Relaxed structures: P63mc CdSe(11-20) on R-3m RbHoO2(10-14)

1 cell of CdSe(11-20) on 2 of RbHoO2(10-14), with [0001] along [1-210]; the film is strained by +1.4% and −2.2% in the plane and +0.4% along its normal. The learned potential PET-MAD placed the film on the substrate, for up to three pairs of terminations. DFT then relaxed up to 6 Å on each side of the interface, with the rest of the substrate held and the rest of the film rigid, and the same atoms of each slab alone.

The interface (22 Cd, 16 Ho, 32 O, 16 Rb and 22 Se atoms), relaxed in r2SCAN+rVV10:
108
Lattice="6.891 0 0 0 7.5995 0 0 0 57.6" pbc="T T F"
Rb 1.731 4.194 7.276
Rb 5.176 4.194 7.276
O 3.442 6.556 7.571
O 6.887 6.556 7.571
Ho 1.721 0.349 7.837
Ho 5.166 0.349 7.837
O 3.443 1.918 7.944
O 6.889 1.918 7.944
O 1.721 0.527 10.016
O 5.167 0.527 10.016
Ho 3.444 2.07 10.223
Ho 6.89 2.07 10.223
Rb 0.003 5.758 10.225
Rb 3.448 5.758 10.225
O 1.721 3.526 10.508
O 5.167 3.526 10.508
O 0 2.098 12.565
O 3.446 2.098 12.565
Ho 1.723 3.588 12.817
Ho 5.168 3.588 12.817
Rb 1.723 7.388 12.817
Rb 5.168 7.388 12.817
O 0 5.078 13.069
O 3.446 5.078 13.069
O 1.723 3.661 15.107
O 5.168 3.661 15.107
Rb 0 1.351 15.359
Rb 3.446 1.351 15.359
Ho 0 5.151 15.359
Ho 3.446 5.151 15.359
O 1.723 6.641 15.611
O 5.168 6.641 15.611
O 0 5.223 17.65
O 3.446 5.223 17.65
Rb 1.723 2.913 17.902
Rb 5.168 2.913 17.902
Ho 1.723 6.713 17.902
Ho 5.168 6.713 17.902
O 0 0.603 18.154
O 3.446 0.603 18.154
O 1.723 6.785 20.192
O 5.168 6.785 20.192
Ho 0 0.675 20.444
Ho 3.446 0.675 20.444
Rb 0 4.475 20.444
Rb 3.446 4.475 20.444
O 1.723 2.165 20.696
O 5.168 2.165 20.696
O 6.885 0.75 22.729
O 3.455 0.752 22.737
Rb 5.165 6.083 22.93
Ho 1.72 2.202 22.992
Ho 5.173 2.18 22.981
Rb 1.732 6.152 23.143
O 0.004 3.744 23.224
O 3.437 3.702 23.255
O 1.675 2.37 25.193
O 5.216 2.341 25.315
Ho 3.485 3.779 25.416
Ho 6.838 3.877 25.372
O 5.122 5.245 25.41
Rb 3.595 7.591 26.003
O 1.78 5.213 26.077
Rb 0.105 0.22 26.162
Cd 1.714 4.89 28.244
Se 2.609 2.354 28.361
Se 5.964 5.124 28.422
Cd 4.999 2.882 29.127
Se 2.607 6.229 30.44
Cd 1.928 1.201 30.612
Se 6.15 1.136 30.656
Cd 5.255 6.228 30.669
Cd 1.894 5.023 32.689
Cd 5.322 2.438 32.811
Se 2.679 2.477 32.792
Se 6.134 4.951 32.797
Se 6.121 1.141 34.938
Cd 1.871 1.153 34.939
Se 2.676 6.228 34.938
Cd 5.316 6.216 34.938
Se 2.676 2.428 37.112
Cd 5.316 2.416 37.112
Se 6.121 4.94 37.112
Cd 1.871 4.953 37.112
Se 6.121 1.141 39.285
Cd 1.871 1.153 39.286
Se 2.676 6.228 39.285
Cd 5.316 6.216 39.285
Se 2.676 2.428 41.459
Cd 5.316 2.416 41.459
Se 6.121 4.94 41.459
Cd 1.871 4.953 41.459
Se 6.121 1.141 43.632
Cd 1.871 1.153 43.633
Se 2.676 6.228 43.633
Cd 5.316 6.216 43.632
Se 2.641 2.409 45.829
Cd 5.287 2.435 45.757
Cd 1.841 4.931 45.756
Se 6.086 4.958 45.828
Se 6.079 1.163 47.939
Se 2.631 6.199 47.941
Cd 1.85 1.145 48.048
Cd 5.292 6.219 48.048
Cd 4.954 2.851 49.593
Cd 1.51 4.51 49.594
Se 2.554 2.274 50.299
Se 5.999 5.085 50.296

The slab of R-3m RbHoO2(10-14) alone (16 Ho, 32 O and 16 Rb atoms), relaxed in r2SCAN+rVV10:
64
Lattice="6.891 0 0 0 7.5995 0 0 0 32" pbc="T T F"
Rb 1.731 4.194 6.642
Rb 5.176 4.194 6.642
O 3.442 6.556 6.938
O 6.887 6.556 6.938
Ho 1.721 0.349 7.203
Ho 5.166 0.349 7.203
O 3.443 1.918 7.31
O 6.889 1.918 7.31
O 1.721 0.527 9.382
O 5.167 0.527 9.382
Ho 3.444 2.07 9.589
Ho 6.89 2.07 9.589
Rb 0.003 5.758 9.591
Rb 3.448 5.758 9.591
O 1.721 3.526 9.874
O 5.167 3.526 9.874
O 0 2.098 11.931
O 3.446 2.098 11.931
Ho 1.723 3.588 12.183
Ho 5.168 3.588 12.183
Rb 1.723 7.388 12.183
Rb 5.168 7.388 12.183
O 0 5.078 12.435
O 3.446 5.078 12.435
O 1.723 3.661 14.474
O 5.168 3.661 14.474
Rb 0 1.351 14.725
Rb 3.446 1.351 14.725
Ho 0 5.151 14.725
Ho 3.446 5.151 14.725
O 1.723 6.641 14.977
O 5.168 6.641 14.977
O 0 5.223 17.016
O 3.446 5.223 17.016
Rb 1.723 2.913 17.268
Rb 5.168 2.913 17.268
Ho 1.723 6.713 17.268
Ho 5.168 6.713 17.268
O 0 0.603 17.52
O 3.446 0.603 17.52
O 1.723 6.785 19.558
O 5.168 6.785 19.558
Ho 0 0.675 19.81
Ho 3.446 0.675 19.81
Rb 0 4.475 19.81
Rb 3.446 4.475 19.81
O 1.723 2.165 20.062
O 5.168 2.165 20.062
O 0 0.75 22.105
O 3.446 0.75 22.105
Ho 1.723 2.195 22.361
Ho 5.168 2.195 22.361
Rb 1.723 6.102 22.353
Rb 5.169 6.102 22.353
O 0 3.728 22.576
O 3.446 3.728 22.576
O 1.723 2.351 24.626
O 5.168 2.351 24.626
Ho 0 3.897 24.72
Ho 3.446 3.897 24.72
O 1.723 5.274 24.985
O 5.168 5.274 24.985
Rb 0.001 0.073 25.231
Rb 3.446 0.073 25.231

The strained slab of P63mc CdSe(11-20) alone (22 Cd and 22 Se atoms), relaxed in r2SCAN+rVV10:
44
Lattice="6.891 0 0 0 7.5995 0 0 0 35.84" pbc="T T F"
Se 2.603 2.266 6.906
Se 6.048 5.078 6.909
Cd 5.003 2.842 7.611
Cd 1.559 4.503 7.61
Cd 1.897 1.138 9.157
Cd 5.34 6.211 9.157
Se 6.125 1.156 9.267
Se 2.679 6.193 9.264
Se 2.689 2.401 11.377
Cd 5.334 2.427 11.447
Cd 1.889 4.924 11.448
Se 6.134 4.95 11.378
Cd 1.919 1.145 13.573
Se 6.168 1.133 13.573
Se 2.723 6.22 13.573
Cd 5.363 6.208 13.573
Se 2.723 2.42 15.746
Cd 5.363 2.408 15.746
Cd 1.919 4.945 15.747
Se 6.168 4.932 15.746
Cd 1.919 1.145 17.92
Se 6.168 1.133 17.92
Se 2.723 6.22 17.92
Cd 5.363 6.208 17.92
Se 2.723 2.42 20.093
Cd 5.363 2.408 20.093
Cd 1.919 4.945 20.094
Se 6.168 4.932 20.093
Cd 1.919 1.145 22.267
Se 6.168 1.133 22.267
Se 2.723 6.22 22.267
Cd 5.363 6.208 22.267
Cd 5.334 2.427 24.391
Cd 1.888 4.923 24.391
Se 2.688 2.402 24.463
Se 6.133 4.95 24.462
Se 6.126 1.155 26.573
Se 2.678 6.192 26.575
Cd 1.897 1.137 26.683
Cd 5.339 6.211 26.683
Cd 5.001 2.843 28.227
Cd 1.557 4.502 28.229
Se 2.601 2.267 28.934
Se 6.046 5.077 28.931
